Relaxed structures from a DFT study of one Hf atom on free-standing monolayer InSe with one Se vacancy in the upper face

They can include metastable forms and reference structures, such as a clean host or a free molecule. Learned potentials proposed many of the starting structures, and made any amorphous part.

A slab (HfIn32Se31, net moment 2 μB), relaxed in r2SCAN+rVV10:
64
Lattice="16.0297 0 0 -8.0149 13.8821 0 0 0 19" pbc="T T F"
Se 0.095 0.054 6.438
Se -3.91 13.871 6.55
Se -1.987 3.523 6.575
Se 2.041 3.563 6.552
Se 0.025 6.989 6.634
Se -5.956 10.398 6.567
Se -1.953 10.413 6.635
Se 8.094 0.021 6.745
Se 6.042 3.491 6.673
Se 10.027 3.454 6.741
Se -3.998 6.945 6.666
Se 4.061 7.003 6.741
Se 8.004 6.957 6.736
Se 2.054 10.445 6.716
Se 12.12 0.025 6.78
Se 6.074 10.485 6.771
In 2.085 1.204 7.793
In 6.016 1.163 7.925
In 14.248 1.227 7.898
In 0.022 4.65 7.867
In 4.013 4.634 7.924
In 12.072 4.628 7.933
In -1.987 8.11 7.926
In 10.044 8.141 7.929
In -3.982 11.579 7.863
In 8.184 11.717 7.889
In 10.107 1.151 8.021
In 8.019 4.631 7.993
In 2.005 8.116 7.959
In 6.049 8.179 8.014
In 0.012 11.565 7.96
In 4.05 11.596 8.005
In 1.724 1.017 10.596
In 14.531 1.033 10.684
In 5.907 1.152 10.708
In -0.04 4.604 10.657
In 3.954 4.556 10.707
In 12.04 4.593 10.714
In 1.935 8.038 10.739
In -2.035 8.085 10.717
In 9.995 8.13 10.71
In -0.096 11.547 10.741
In -4.064 11.554 10.653
In 8.134 12.045 10.678
In 9.991 1.151 10.82
In 7.988 4.613 10.781
In 5.997 8.086 10.813
In 3.779 11.442 10.787
Se 3.846 0.002 11.895
Se 1.928 3.356 11.901
Se 14.037 3.406 11.934
Se 9.956 10.455 11.932
Se 5.966 3.448 12.019
Se 10.028 3.475 12.049
Se -0.055 6.884 11.999
Se 3.961 6.883 11.997
Se 8.022 6.949 12.047
Se 11.987 6.924 11.974
Se -2.095 10.403 11.996
Se -0.089 13.877 12
Se 1.828 10.317 12.081
Se 5.679 10.321 12.396
Se 3.75 13.64 12.407
Hf 6.14 12.812 12.562

A slab (HfIn32Se31, net moment 2 μB), relaxed in r2SCAN+rVV10:
64
Lattice="16.0297 0 0 -8.0149 13.8821 0 0 0 19" pbc="T T F"
Se -2.016 3.555 6.621
Se 2.013 3.555 6.621
Se -3.887 13.788 6.562
Se 3.884 13.787 6.562
Se 8.014 13.824 6.619
Se -0.002 13.846 6.741
Se 6.022 3.488 6.815
Se 10.006 3.488 6.815
Se -0.002 6.933 6.837
Se -2.012 10.372 6.778
Se 2.008 10.372 6.778
Se 4.052 6.982 6.875
Se 8.014 6.982 6.862
Se 11.974 6.982 6.876
Se 6.133 10.501 7.049
Se 9.894 10.501 7.049
In 2.089 1.135 7.694
In 13.938 1.135 7.692
In 5.995 1.112 7.984
In 10.032 1.112 7.984
In -0.002 4.567 7.991
In 3.971 4.615 8.024
In 12.056 4.615 8.024
In -0.002 11.537 8.034
In 8.014 4.663 8.104
In -2.007 8.102 8.102
In 2.005 8.101 8.102
In -3.982 11.591 8.065
In 3.978 11.59 8.065
In 6.045 8.143 8.195
In 9.981 8.143 8.196
In 8.013 11.835 8.505
In 1.914 0.912 10.435
In 14.113 0.914 10.433
In 6.001 1.115 10.77
In 10.026 1.115 10.77
In 3.997 4.544 10.834
In 12.029 4.545 10.835
In -0.002 4.632 10.806
In -0.002 11.525 10.827
In 8.013 4.664 10.892
In -2.02 8.089 10.883
In 2.016 8.089 10.883
In -4.007 11.568 10.858
In 4.003 11.568 10.858
In 6.045 8.141 10.976
In 9.98 8.141 10.977
In 8.012 12.331 11.491
Se 3.941 0.059 12.011
Se 12.087 0.06 12.009
Se 6.001 3.415 12.1
Se 10.025 3.415 12.1
Se 3.985 6.849 12.139
Se -0.002 6.894 12.133
Se 12.04 6.85 12.14
Se -2 10.402 12.148
Se 1.997 10.402 12.147
Se -0.001 13.863 12.061
Se -6.02 10.499 12.16
Se 6.016 10.499 12.16
Se -1.848 3.318 12.251
Se 1.843 3.32 12.252
Se 8.013 6.923 12.264
Hf -0.002 1.427 12.438

A slab (HfIn32Se31), relaxed in r2SCAN+rVV10:
64
Lattice="16.0297 0 0 -8.0149 13.8821 0 0 0 19" pbc="T T F"
Se 8.01 13.756 6.429
Se -5.951 10.328 6.545
Se 5.946 10.328 6.546
Se -1.979 10.366 6.639
Se 1.975 10.367 6.639
Se -3.971 13.841 6.574
Se 3.966 13.841 6.574
Se 5.989 3.473 6.745
Se 10.035 3.472 6.743
Se -0.002 6.882 6.72
Se 8.013 6.904 6.678
Se 12.047 6.861 6.748
Se -0.003 13.873 6.669
Se 1.969 3.374 6.777
Se 14.057 3.375 6.777
Se 3.979 6.86 6.751
In 8.012 11.459 7.802
In 1.944 0.923 7.885
In 14.079 0.924 7.886
In 5.984 1.113 7.936
In 10.04 1.113 7.936
In 6.007 8.092 7.926
In 10.019 8.092 7.926
In -4.008 11.537 7.866
In -0.002 11.549 7.93
In 4.004 11.537 7.867
In -0.001 4.577 8.007
In 3.951 4.55 8.022
In 8.012 4.623 7.999
In 12.073 4.551 8.019
In -1.993 8.09 7.964
In 1.989 8.091 7.965
In 8.019 11.897 10.598
In 1.623 0.808 10.667
In 14.4 0.814 10.669
In 5.967 1.164 10.716
In 10.057 1.165 10.716
In -2.031 8.197 10.744
In 2.028 8.198 10.745
In 6.052 8.193 10.709
In 9.977 8.19 10.709
In -4.023 11.629 10.657
In -0.002 11.607 10.72
In 4.021 11.629 10.658
In 4.008 4.651 10.822
In 8.013 4.662 10.785
In 12.016 4.65 10.818
In 0.002 4.904 10.789
Se 3.924 0.042 11.925
Se 12.101 0.043 11.926
Se -6.084 10.545 11.901
Se 6.086 10.551 11.899
Se 8.013 0.044 11.978
Se -4.041 7.015 12.001
Se 4.04 7.019 12.001
Se 8.014 6.997 12.021
Se -2.038 10.5 11.999
Se 2.036 10.502 12
Se 6.006 3.464 12.052
Se 10.02 3.465 12.053
Se -0.001 7.152 12.088
Se -1.909 3.81 12.404
Se 1.908 3.812 12.411
Hf 0 2.152 12.57

A slab (HfIn32Se31), relaxed in r2SCAN+rVV10:
64
Lattice="16.0297 0 0 -8.0149 13.8821 0 0 0 19" pbc="T T F"
Se 0.111 0.062 6.43
Se 2.045 3.567 6.546
Se -3.903 13.871 6.545
Se -1.987 3.525 6.574
Se 0.026 6.988 6.64
Se -5.956 10.399 6.574
Se -1.951 10.412 6.639
Se 6.043 3.49 6.678
Se 10.028 3.454 6.744
Se -3.999 6.946 6.67
Se 4.064 7.005 6.748
Se 8.005 6.957 6.743
Se 2.055 10.443 6.72
Se 8.099 0.019 6.751
Se 12.123 0.022 6.777
Se 6.078 10.489 6.777
In 2.099 1.212 7.802
In 6.018 1.159 7.926
In 14.258 1.225 7.885
In 0.027 4.646 7.866
In 4.012 4.634 7.926
In 12.073 4.629 7.936
In -1.986 8.109 7.93
In 10.045 8.142 7.936
In -3.979 11.584 7.867
In 8.189 11.733 7.886
In 10.113 1.15 8.022
In 8.02 4.631 7.998
In 2.005 8.114 7.964
In 6.051 8.183 8.018
In 0.013 11.563 7.965
In 4.051 11.596 8.006
In 1.717 1 10.598
In 14.519 1.005 10.668
In 5.908 1.148 10.709
In 3.948 4.549 10.709
In -0.045 4.587 10.657
In 12.038 4.589 10.716
In 1.931 8.028 10.744
In -2.037 8.081 10.72
In 9.992 8.131 10.716
In -0.1 11.543 10.745
In -4.067 11.553 10.657
In 8.124 12.067 10.669
In 9.997 1.148 10.821
In 7.986 4.611 10.785
In 5.994 8.084 10.817
In 3.766 11.434 10.789
Se 3.849 -0.001 11.899
Se 1.924 3.344 11.901
Se 14.031 3.381 11.926
Se 9.941 10.462 11.926
Se 5.963 3.445 12.021
Se -0.06 6.87 11.999
Se 3.96 6.878 12.001
Se 11.985 6.92 11.978
Se -2.098 10.398 12
Se -0.084 13.875 12.001
Se 10.026 3.472 12.052
Se 8.019 6.948 12.052
Se 1.821 10.309 12.088
Se 5.67 10.327 12.402
Se 3.759 13.631 12.41
Hf 6.15 12.809 12.57

A slab (HfIn32Se31, net moment 2 μB), relaxed in r2SCAN+rVV10:
64
Lattice="16.0297 0 0 -8.0149 13.8821 0 0 0 19" pbc="T T F"
Se 2.487 3.633 5.851
Hf 0.705 2.754 7.214
Se 0.074 0.167 7.349
Se 7.991 6.933 7.539
Se 12.083 0.028 7.604
Se 5.902 3.42 7.607
Se 10.041 3.481 7.619
Se 3.907 6.904 7.603
Se 1.998 10.447 7.585
Se 6.046 10.451 7.622
Se -3.972 13.783 7.635
Se 0.039 13.873 7.625
Se -1.839 3.505 7.676
Se -4.01 6.959 7.691
Se -0.049 6.97 7.656
Se -6.01 10.433 7.661
Se -1.999 10.386 7.669
In 3.426 4.331 8.41
In 7.922 4.618 8.816
In 5.96 8.051 8.814
In 6.021 1.121 8.879
In 14.096 1.095 8.928
In 10.054 1.159 8.884
In 1.97 8.146 8.88
In 9.941 8.094 8.896
In 0.009 11.566 8.917
In 4.007 11.572 8.869
In 8.043 11.65 8.921
In 11.99 4.665 8.95
In -1.992 8.105 8.991
In -3.98 11.532 8.971
In 2.236 1.197 9.052
In 0.291 4.823 9.17
In 3.794 4.461 11.322
In 7.97 4.632 11.6
In 5.985 8.083 11.596
In 14.356 0.874 11.747
In 5.97 1.107 11.67
In 10.063 1.136 11.667
In 12.059 4.527 11.747
In 1.922 8.091 11.676
In 9.923 8.143 11.687
In -0.017 11.549 11.712
In 3.967 11.536 11.654
In -4.02 11.58 11.75
In 1.881 0.944 11.821
In -1.996 8.086 11.775
In 7.894 12.026 11.754
In -0.049 4.674 11.903
Se 5.873 3.504 12.736
Se 3.954 6.781 12.708
Se 8.031 0.007 12.942
Se 9.963 3.457 12.922
Se 7.951 6.923 12.934
Se 11.959 6.915 12.925
Se 6.018 10.426 12.862
Se 9.86 10.544 12.876
Se 4.1 13.859 12.901
Se 1.965 3.334 12.985
Se 14.037 3.256 12.988
Se -2.024 10.411 13.023
Se 1.996 10.396 12.979
Se -0.012 7.009 13.149
Se -4.001 13.849 13.093

A slab (HfIn32Se31, net moment 2 μB), relaxed in r2SCAN+rVV10:
64
Lattice="16.0297 0 0 -8.0149 13.8821 0 0 0 19" pbc="T T F"
Se 4.015 13.211 5.819
Hf 6.163 12.662 6.731
Se -7.62 13.745 7.133
Se 2.007 3.461 7.638
Se 4.024 6.973 7.643
Se -5.845 10.29 7.58
Se -1.964 10.35 7.615
Se 1.989 10.508 7.633
Se 7.996 0.033 7.709
Se 10.036 3.354 7.741
Se 6.015 3.483 7.718
Se 12.065 6.809 7.726
Se 0.03 6.895 7.665
Se 8.056 6.89 7.679
Se -3.946 13.865 7.703
Se 13.976 3.252 7.755
Se 6.159 10.467 7.871
In 3.557 12.488 8.63
In 13.817 0.794 8.82
In -0.033 4.555 8.923
In 3.985 4.644 8.939
In -1.967 8.059 8.935
In 2.019 8.19 8.905
In -3.912 11.515 8.927
In -0.037 11.574 8.931
In 2.061 1.165 8.951
In 6.037 1.169 9.008
In 12.021 4.504 9.03
In 8.056 4.563 9.001
In 6.044 7.923 9.008
In 10.078 8.038 8.953
In 8.403 11.616 8.966
In 10.078 1.038 9.058
In 3.971 11.766 11.394
In 13.812 1.221 11.624
In -0.04 4.603 11.704
In 3.941 4.595 11.733
In -1.982 8.099 11.721
In 2.003 8.153 11.683
In 9.995 8.165 11.736
In -3.961 11.538 11.719
In -0.008 11.606 11.728
In 1.619 0.849 11.754
In 5.957 1.169 11.783
In 9.842 1.273 11.84
In 11.953 4.616 11.82
In 7.987 4.675 11.798
In 6.036 8.244 11.772
In 8.188 12.087 11.76
Se 6.085 10.72 12.704
Se 1.905 3.284 12.894
Se 4.008 6.982 12.947
Se 2.097 10.495 12.869
Se -4.138 13.875 12.922
Se 11.955 0.047 13.02
Se 14.022 3.434 13.036
Se 5.954 3.505 13.035
Se 0.034 6.924 12.969
Se -4.015 6.982 12.996
Se 7.994 7.029 13.031
Se -1.976 10.391 13.023
Se -6.04 10.503 12.967
Se -0.117 13.857 13.123
Se 9.948 3.579 13.181

A slab (HfIn32Se31, net moment 2 μB), relaxed in r2SCAN+rVV10:
64
Lattice="16.0297 0 0 -8.0149 13.8821 0 0 0 19" pbc="T T F"
Se 0.087 0.02 5.92
Se 1.883 10.345 5.901
Se 6.092 10.408 6.045
Se -2.001 3.47 6.116
Se 2.055 3.505 6.065
Se -0.02 6.921 6.088
Se -2.014 10.385 6.11
Se -3.883 13.853 6.058
Se 12.081 0.062 6.176
Se 6.065 3.468 6.166
Se 8.038 6.912 6.22
Se 11.995 6.904 6.186
Se 4.052 6.953 6.17
Se 10.012 10.418 6.19
Se 8.173 0.027 6.388
Se 10.045 3.339 6.439
In 3.937 11.477 7.088
In 2.083 1.139 7.267
In 1.978 8.115 7.325
In 14.213 1.142 7.372
In 0.027 4.607 7.356
In 4.034 4.609 7.41
In -2.006 8.079 7.399
In 6.043 8.16 7.4
In 0.009 11.486 7.401
In -3.977 11.58 7.404
In 8.015 11.693 7.383
In 6.035 1.158 7.453
In 8.012 4.611 7.533
In 12.091 4.609 7.502
In 10.031 8.112 7.471
In 10.21 1.041 7.784
In 3.651 11.705 9.809
In 1.799 1.004 10.063
In 0.003 4.597 10.135
In 1.959 8.093 10.115
In 14.343 0.963 10.182
In 5.947 1.169 10.229
In 3.996 4.56 10.199
In -2.034 8.068 10.189
In 5.996 8.109 10.204
In -0.064 11.503 10.198
In -4.015 11.583 10.191
In 8.107 12.19 10.179
In 8.005 4.622 10.308
In 12.07 4.57 10.279
In 9.979 8.166 10.253
In 10.267 0.915 10.676
Se 3.877 0.022 11.428
Se -1.895 3.327 11.436
Se 1.958 3.333 11.377
Se -0.003 6.906 11.427
Se 3.967 6.948 11.42
Se 2.002 10.377 11.425
Se 9.901 10.574 11.406
Se 6.073 10.652 11.439
Se 10.032 3.466 11.539
Se 11.997 6.942 11.499
Se 7.973 7.002 11.538
Se -2.056 10.369 11.492
Se -0.102 13.805 11.483
Se 5.98 3.464 11.552
Hf 5.022 12.942 11.923
Se 11.389 0.401 13.099

A slab (HfIn32Se31), relaxed in r2SCAN+rVV10:
64
Lattice="16.0297 0 0 -8.0149 13.8821 0 0 0 19" pbc="T T F"
Se 0.587 0.118 6.441
Se 1.617 10.163 6.758
Se -3.776 13.858 6.826
Se 2.071 3.608 6.947
Se 0.011 13.802 6.937
Se 14.078 3.337 7.037
Se 10.045 3.413 6.985
Se 6.07 3.505 7.037
Se -0.129 6.77 7.006
Se 3.98 7.028 6.975
Se 7.994 6.983 6.952
Se -2.139 10.302 6.963
Se -6.005 10.404 6.975
Se 11.958 6.804 7.095
Se 5.841 10.666 7.598
Se 3.955 13.608 7.647
In 14.595 0.921 7.91
In 2.312 1.25 8.157
In 1.844 7.954 8.242
In -0.177 11.495 8.217
In -4.013 11.637 8.232
In 8.285 11.963 8.162
In 6.082 1.146 8.255
In 9.86 1.155 8.333
In 4.05 4.702 8.267
In 8.086 4.668 8.271
In -2.064 8.011 8.292
In 6.004 8.077 8.287
In 9.981 8.109 8.285
In 0.03 4.494 8.383
In 12.052 4.456 8.36
In 3.301 11.156 8.372
Hf 5.697 12.63 9.648
In 15.11 1.428 10.783
In 1.986 1.186 10.986
In 6.055 1.175 11.048
In 5.994 8.08 11.03
In -0.185 11.523 11.045
In -4.077 11.685 11.025
In 9.939 1.168 11.067
In 4.053 4.69 11.055
In 8.102 4.677 11.077
In 1.853 7.997 11.064
In -2.081 8.059 11.072
In 9.92 8.214 11.06
In 12.078 4.511 11.155
In 0.003 4.552 11.182
In 3.449 11.254 11.213
In 8.291 12.585 11.164
Se 4.202 13.747 11.643
Se 5.973 10.674 11.655
Se 9.835 10.633 12.188
Se 4.061 0.079 12.33
Se 6.076 3.514 12.29
Se 11.914 6.931 12.292
Se 3.962 7.034 12.341
Se -2.177 10.389 12.322
Se 10.026 3.426 12.424
Se 2.13 3.498 12.357
Se -0.112 6.892 12.406
Se 7.982 7.003 12.382
Se 0.003 13.808 12.365
Se 14.043 3.34 12.46
Se 1.587 10.209 12.559

A slab (HfIn32Se31, net moment 2 μB), relaxed in r2SCAN+rVV10:
64
Lattice="16.0297 0 0 -8.0149 13.8821 0 0 0 19" pbc="T T F"
Se 11.777 0.042 6.562
Se -2.021 3.499 6.652
Se 1.849 10.344 6.73
Se 2.007 3.406 6.815
Se 5.973 3.5 6.844
Se 9.963 3.538 6.827
Se -3.957 6.899 6.753
Se 4.006 6.969 6.765
Se 8.023 7.035 6.791
Se -2.031 10.372 6.812
Se -4.078 13.861 6.832
Se -0.114 13.858 6.811
Se -0.008 6.878 6.889
Se 5.92 10.621 7.178
Se -5.984 10.439 7.376
In 9.903 1.188 8.029
In 3.634 11.717 7.973
Se 7.874 13.785 7.975
In 5.931 1.166 8.093
In 13.573 1.327 8.09
In -0.025 4.504 8.07
In 12.058 4.609 8.051
In 3.956 4.673 8.088
In 7.963 4.717 8.082
In 10.112 7.934 8.149
In -2.023 8.074 8.115
In 2.011 8.068 8.088
In 5.999 8.12 8.091
In -0.076 11.544 8.097
In -3.844 11.642 8.233
In 2.3 1.317 8.453
Hf 6.497 11.952 9.372
In 8.883 10.688 9.798
In 9.899 1.194 10.824
In 12.131 4.47 10.846
In 6.029 8.141 10.846
In 13.678 0.824 10.858
In 5.988 1.18 10.88
In 0.015 4.442 10.861
In 4.026 4.724 10.893
In 7.983 4.717 10.868
In 10.188 7.789 10.95
In -1.996 8.033 10.909
In 2.029 8.041 10.872
In -0.045 11.527 10.891
In 3.636 11.734 10.858
In -3.791 11.626 11.023
In 8.242 13.401 11.031
In 2.265 1.266 11.272
Se 5.956 10.701 11.643
Se -5.805 10.225 12.008
Se 14.073 3.167 12.092
Se 6.016 3.511 12.137
Se 9.994 3.51 12.079
Se 0.024 6.811 12.075
Se -0.047 13.857 12.124
Se 4.058 7.033 12.214
Se 8.001 7.004 12.215
Se 1.926 10.331 12.189
Se 2.081 3.644 12.317
Se -3.846 6.712 12.26
Se -1.907 10.3 12.277
Se 11.669 0.009 12.352
Se -3.78 13.87 12.438

A slab (HfIn32Se31, net moment 2 μB), relaxed in r2SCAN+rVV10:
64
Lattice="16.0297 0 0 -8.0149 13.8821 0 0 0 19" pbc="T T F"
Se -0.001 0 6.641
Se -2.031 3.571 6.81
Se 2.027 3.57 6.811
Se -5.939 10.34 6.811
Se 5.936 10.341 6.811
Se -3.91 13.855 6.811
Se 3.907 13.855 6.81
Se 8.014 0.006 6.933
Se 6.009 3.471 6.939
Se 10.017 3.471 6.939
Se 4.011 6.939 6.933
Se 8.013 6.942 6.939
Se 12.016 6.939 6.933
Se -0.002 6.924 6.954
Se -2.02 10.42 6.954
Se 2.017 10.421 6.955
In 2.119 1.224 7.969
In 13.908 1.224 7.968
In 8.014 11.435 7.969
In 6.013 1.151 8.204
In 10.015 1.151 8.205
In -0.002 4.583 8.2
In 4.002 4.633 8.204
In 8.013 4.628 8.208
In 12.025 4.633 8.205
In -2.008 8.097 8.206
In 2.005 8.097 8.206
In 6.003 8.099 8.204
In 10.024 8.099 8.204
In -4.048 11.591 8.199
In -0.002 11.572 8.206
In 4.044 11.592 8.2
Hf 16.028 0.001 9.473
In 5.984 1.158 10.994
In 10.042 1.158 10.995
In -0.002 4.563 11.016
In 3.994 4.606 10.995
In 8.013 4.628 10.988
In 12.033 4.606 10.995
In -2.009 8.097 10.982
In 2.006 8.096 10.982
In 6.023 8.12 10.994
In 10.003 8.12 10.994
In -4.066 11.602 11.015
In -0.002 11.573 10.982
In 4.062 11.602 11.016
In 1.819 1.053 11.337
In 14.206 1.052 11.337
In 8.013 11.78 11.337
Se 8.013 0.012 12.24
Se -0.002 6.923 12.23
Se 4.016 6.936 12.24
Se 12.01 6.936 12.24
Se -2.022 10.422 12.231
Se 2.018 10.421 12.23
Se 6.011 3.472 12.262
Se 10.015 3.472 12.262
Se 8.013 6.94 12.262
Se -2.022 3.51 12.358
Se 2.019 3.51 12.358
Se -5.988 10.378 12.357
Se 5.984 10.378 12.358
Se -3.968 13.878 12.357
Se 3.964 13.878 12.359

A slab (HfIn32Se31, net moment 2 μB), relaxed in r2SCAN+rVV10:
64
Lattice="16.0297 0 0 -8.0149 13.8821 0 0 0 19" pbc="T T F"
Se -3.782 13.792 6.5
Se 15.829 0.125 6.85
Se -2.038 3.595 6.901
Se 6.042 3.566 6.947
Se -1.818 10.237 6.859
Se 11.96 0.001 6.992
Se 10.004 3.539 7.027
Se 2.088 10.334 6.981
Se 0.041 13.827 6.956
Se 0.08 6.832 7.099
Se 4.077 6.929 7.112
Se -4.023 7.033 7.061
Se 8.045 7.075 7.07
Se 6.006 10.472 7.138
Se 2.053 3.2 7.244
In 5.975 1.162 8.019
In 2.131 0.606 8.148
Se -6.037 10.755 8.115
In -3.567 11.744 8.09
In 0.09 11.495 8.212
In 9.993 1.186 8.25
In 13.91 1.325 8.287
In 0.005 4.474 8.318
In 4.015 4.571 8.321
In 8.009 4.708 8.296
In 12.039 4.664 8.292
In -1.931 8.038 8.322
In 2.051 8.066 8.345
In 3.943 11.616 8.347
In 6.037 8.165 8.414
In 10.036 8.044 8.475
In 7.524 12.045 8.591
Hf -6.051 12.34 10.408
In 5.821 1.13 10.813
In -3.27 11.398 10.898
In 9.819 1.182 11.016
In 0.156 11.48 11.017
In 13.835 0.938 11.11
In 1.407 1.25 11.111
In -0.073 4.534 11.103
In 12.059 4.5 11.089
In 4.013 4.619 11.097
In 7.958 4.668 11.095
In -1.926 7.974 11.128
In 2.057 8.048 11.13
In 3.958 11.597 11.149
In 10.126 7.905 11.215
In 6.088 8.229 11.201
In 7.462 12.598 11.659
Se -5.562 10.393 12.023
Se -4.252 13.706 11.996
Se -0.246 13.832 12.165
Se 5.983 3.339 12.287
Se 9.953 3.475 12.327
Se 11.68 0.019 12.401
Se 14.011 3.289 12.391
Se 1.981 3.465 12.398
Se 0.064 6.828 12.39
Se 4.082 6.926 12.393
Se 2.036 10.344 12.43
Se -3.882 6.786 12.452
Se 8.021 6.947 12.484
Se -1.693 10.246 12.498
Se 5.942 10.526 12.5

A slab (HfIn32Se31), relaxed in r2SCAN+rVV10:
64
Lattice="16.0297 0 0 -8.0149 13.8821 0 0 0 19" pbc="T T F"
Se 3.981 0.043 6.236
Se 1.989 3.532 6.212
Se 5.95 10.392 6.213
Se 9.968 10.411 6.236
Se 8.016 0.031 6.308
Se 6.01 3.48 6.271
Se 10.022 3.468 6.294
Se 8.005 6.936 6.271
Se 11.995 6.922 6.309
Se -0.043 6.965 6.282
Se 3.957 6.969 6.253
Se -2.055 10.44 6.271
Se 1.96 10.435 6.282
Se -7.923 13.828 6.302
Se -1.985 3.523 6.383
Se 3.97 13.838 6.383
Hf 14.095 1.116 7.1
In 3.995 4.653 7.514
In 5.982 8.094 7.514
In -4.082 11.611 7.517
In 5.967 1.162 7.554
In 7.997 4.637 7.56
In 0.124 4.707 7.641
In -2.042 8.135 7.564
In 1.962 8.121 7.558
In 9.992 8.132 7.555
In 4 11.421 7.641
In -0.052 11.582 7.564
In 9.943 1.215 7.661
In 2.112 1.296 7.688
In 11.933 4.662 7.661
In 7.948 11.403 7.688
In 14.463 0.903 10.031
In 5.905 1.181 10.347
In 8.033 4.616 10.349
In 4 4.672 10.299
In 5.968 8.081 10.299
In -2.084 8.17 10.347
In 9.944 8.176 10.348
In -0.104 11.601 10.347
In -4.169 11.661 10.299
In 10.08 1.138 10.446
In 12.069 4.582 10.447
In -0.002 4.694 10.433
In 1.947 8.13 10.354
In 3.948 11.536 10.433
In 1.572 1.326 10.491
In 7.651 11.857 10.491
Se 12.229 0.031 11.507
Se 14.103 3.275 11.507
Se 9.836 10.541 11.55
Se 7.963 0.032 11.612
Se 3.804 0.092 11.55
Se 5.992 3.502 11.594
Se 7.977 6.941 11.594
Se -0.088 7.031 11.641
Se 3.963 6.966 11.588
Se 11.968 6.968 11.612
Se 1.881 10.442 11.642
Se -2.156 10.499 11.59
Se 10.021 3.468 11.677
Se 2.047 3.668 11.694
Se 5.861 10.275 11.693
In -7.838 13.779 12.788

A slab (HfIn32Se31, net moment 2 μB), relaxed in r2SCAN+rVV10:
64
Lattice="16.0297 0 0 -8.0149 13.8821 0 0 0 19" pbc="T T F"
Se 6.195 10.256 6.35
Se 0.204 0.06 6.752
Se 2.07 3.536 6.829
Se 8.139 6.844 6.822
Se -5.944 10.386 6.843
Se -3.814 13.86 6.75
Se 6.112 3.445 6.948
Se -0.01 6.916 6.939
Se 3.984 6.962 6.888
Se 1.973 10.359 6.932
Se -1.931 3.428 7.026
Se 10.12 3.388 6.995
Se -3.954 6.845 7.005
Se -1.929 10.39 6.998
Se 0.139 13.823 7.076
In 6.129 8.123 7.915
In 7.932 11.557 7.891
Se 4.191 13.781 7.876
In 2.251 1.191 8.088
In 4.068 4.637 8.139
In 10.058 8.098 8.146
In 4.276 10.946 8.12
In -3.983 11.609 8.11
In 6.065 1.12 8.215
In 0.11 4.621 8.24
In 8.112 4.61 8.22
In 1.971 8.064 8.228
In 12.089 4.548 8.333
In -1.982 8.073 8.253
In 14.509 1.234 8.372
In 0.063 11.519 8.361
In 9.947 1.235 8.485
Hf 5.138 12.81 10.217
In 5.929 8.289 10.708
In 7.865 11.862 10.798
In 1.981 1.387 10.89
In 4.087 4.74 10.915
In 9.934 8.15 10.928
In 2.766 11.523 10.937
In -4.19 11.698 10.885
In 5.946 1.181 11.012
In 0.028 4.593 11.033
In 8.054 4.718 11.013
In 1.837 8.046 11.041
In -2.117 8.058 11.033
In 15.259 0.939 11.132
In 12.103 4.457 11.127
In 9.896 1.25 11.242
In -0.359 11.483 11.162
Se 5.637 10.682 11.834
Se 4.045 7.093 12.128
Se 9.736 10.604 12.077
Se 3.869 0.079 12.236
Se 12.156 0.239 12.155
Se 6.04 3.528 12.229
Se 11.897 6.9 12.246
Se 7.863 7.112 12.152
Se -1.842 3.239 12.264
Se 2.157 3.638 12.273
Se -0.135 6.875 12.326
Se -2.404 10.375 12.324
Se -0.13 13.834 12.389
Se 9.98 3.583 12.453
Se 1.452 10.14 12.65

A slab (HfIn32Se31, net moment 2 μB), relaxed in r2SCAN+rVV10:
64
Lattice="16.0297 0 0 -8.0149 13.8821 0 0 0 19" pbc="T T F"
Se 0.379 0.138 6.236
Se 2.113 3.672 6.344
Se 1.704 10.277 6.335
Se -3.787 13.868 6.274
Se -1.958 3.426 6.524
Se 10.071 3.437 6.523
Se 6.098 3.521 6.545
Se -0.092 6.896 6.492
Se 8.027 7.002 6.502
Se 4.027 7.099 6.501
Se -2.122 10.354 6.487
Se 0.088 13.834 6.512
Se 11.959 6.886 6.591
Se 9.873 10.502 6.733
Se 5.917 10.701 7.224
Se 4.168 13.72 7.288
In 2.337 1.32 7.584
In 6.063 1.15 7.738
In 4.065 4.739 7.731
In -4.017 11.679 7.747
In 14.621 1.231 7.827
In 0.084 4.596 7.772
In 8.1 4.686 7.807
In 1.894 8.025 7.767
In -2.067 8.065 7.816
In 6.053 8.119 7.837
In -0.16 11.526 7.778
In 9.952 1.205 7.901
In 12.071 4.552 7.861
In 9.994 8.121 7.89
In 3.439 11.204 7.928
In 8.317 12.085 8.206
Hf 5.659 12.631 9.413
In 1.998 1.379 10.388
In 5.918 1.153 10.534
In 4.078 4.747 10.521
In -4.179 11.658 10.529
In 9.861 1.123 10.643
In 12.142 4.392 10.649
In 0.019 4.512 10.567
In 8.112 4.644 10.614
In -2.109 8.041 10.599
In 1.859 7.985 10.586
In 6.047 8.037 10.58
In -0.251 11.504 10.596
In 15.331 0.713 10.674
In 9.983 8.082 10.669
In 3.356 11.273 10.784
Se 5.933 10.653 11.244
Se 4.062 13.723 11.353
Se 9.816 10.507 11.638
Se 14.19 3.087 11.717
Se 3.865 0.088 11.799
Se 6.044 3.49 11.774
Se 2.148 3.609 11.83
Se -2.246 10.38 11.842
Se 10.048 3.4 11.95
Se -0.119 6.827 11.852
Se 11.995 6.786 11.863
Se 3.98 7.055 11.868
Se -0.142 13.809 11.889
Se 7.987 6.934 11.975
Se 1.536 10.174 12.109
In 7.835 12.303 12.764
